Relaxed structures: Fm-3m RbBr(100) on Fddd InOF(011)

2 cells of RbBr(100) on 1 of InOF(011), with [010] along [01-1]; the film is strained by +2.8% and −3.6% in the plane and +0.4% along its normal. The learned potential PET-MAD placed the film on the substrate, for up to three pairs of terminations. DFT then relaxed up to 6 Å on each side of the interface, with the rest of the substrate held and the rest of the film rigid, and the same atoms of each slab alone.

The interface (12 Br, 24 F, 24 In, 24 O and 12 Rb atoms), relaxed in r2SCAN+rVV10:
96
Lattice="6.6107 0 0 0 7.0449 0 0 0 51.2" pbc="T T F"
F 4.369 3.369 6.631
O 0.454 5.308 7.328
O 3.788 6.985 7.286
F 6.495 1.102 7.562
In 4.928 5.231 7.713
In 1.721 6.915 7.801
In 4.474 1.783 8.156
In 1.112 3.582 8.376
F 2.927 4.697 8.4
O 2.282 1.841 8.565
O 5.631 3.491 8.832
F 5.237 6.237 9.583
F 1.619 6.456 9.837
O 4.402 1.729 10.435
O 1.199 3.531 10.538
In 2.31 1.734 10.901
In 5.63 3.465 10.965
F 0.316 1.062 11.272
F 3.765 4.471 11.256
In 1.816 5.255 11.616
In 5.092 7.03 11.551
O 2.958 0 11.997
O 6.263 5.284 11.997
F 2.385 2.642 12.884
F 5.69 2.642 12.884
O 5.117 0 13.77
O 1.812 5.284 13.77
In 2.972 0 14.181
In 6.277 5.284 14.181
F 1.054 0.881 14.505
F 4.359 4.403 14.505
In 5.746 1.761 14.828
In 2.441 3.522 14.828
O 3.601 1.761 15.239
O 0.296 3.522 15.239
F 3.028 6.164 16.126
F 6.333 6.164 16.126
O 5.76 1.761 17.012
O 2.455 3.522 17.012
In 3.615 1.761 17.424
In 0.31 3.522 17.424
F 1.697 0.881 17.747
F 5.002 4.403 17.747
In 6.389 0 18.07
In 3.084 5.284 18.07
O 4.244 0 18.482
O 0.939 5.284 18.482
F 0.366 2.642 19.368
F 3.671 2.642 19.368
O 6.398 0.001 20.238
O 3.102 5.269 20.238
In 0.956 5.288 20.638
In 4.266 7.016 20.68
F 2.373 0.919 20.947
F 5.622 4.472 21.026
In 0.442 1.722 21.319
In 3.749 3.506 21.307
O 1.577 3.519 21.645
O 4.919 1.742 21.753
F 1.008 6.263 22.533
F 4.039 6.2 22.635
O 0.518 1.784 23.535
O 3.701 3.478 23.497
In 1.548 3.613 23.758
In 4.896 1.712 23.942
F 6.234 4.47 24.033
In 4.283 5.27 24.585
In 0.993 6.987 24.576
F 2.929 1.012 24.683
O 2.138 5.256 24.901
O 5.497 6.944 24.862
F 5.393 2.695 25.693
Rb 0.714 4.146 27.249
Br 1.011 0.618 27.324
Rb 4.273 1.091 27.423
Br 4.088 4.823 27.421
Br 0.841 4.257 30.726
Rb 0.887 0.74 30.774
Br 4.192 0.925 30.832
Rb 4.147 4.441 30.804
Br 0.86 0.825 34.209
Rb 4.166 0.825 34.209
Rb 0.86 4.348 34.209
Br 4.166 4.348 34.209
Rb 0.86 0.825 37.65
Br 4.166 0.825 37.65
Br 0.86 4.348 37.65
Rb 4.166 4.348 37.65
Br 0.869 0.829 41.092
Rb 4.174 0.832 41.098
Rb 0.868 4.355 41.098
Br 4.174 4.352 41.092
Rb 0.861 0.828 44.516
Br 4.166 0.829 44.517
Br 0.86 4.351 44.517
Rb 4.166 4.35 44.516

The strained slab of Fm-3m RbBr(100) alone (12 Br and 12 Rb atoms), relaxed in r2SCAN+rVV10:
24
Lattice="6.6107 0 0 0 7.0449 0 0 0 30.24" pbc="T T F"
Br 0.845 0.857 6.532
Rb 4.146 0.868 6.536
Rb 0.851 4.381 6.535
Br 4.156 4.381 6.538
Rb 0.844 0.836 9.948
Br 4.149 0.851 9.96
Br 0.844 4.367 9.959
Rb 4.151 4.374 9.952
Br 0.842 0.838 13.399
Rb 4.147 0.838 13.399
Rb 0.842 4.361 13.399
Br 4.147 4.361 13.399
Rb 0.842 0.838 16.84
Br 4.147 0.838 16.84
Br 0.842 4.361 16.84
Rb 4.147 4.361 16.84
Br 0.85 0.842 20.283
Rb 4.155 0.845 20.289
Rb 0.85 4.368 20.289
Br 4.155 4.365 20.283
Rb 0.842 0.841 23.707
Br 4.147 0.842 23.708
Br 0.842 4.365 23.708
Rb 4.147 4.363 23.707
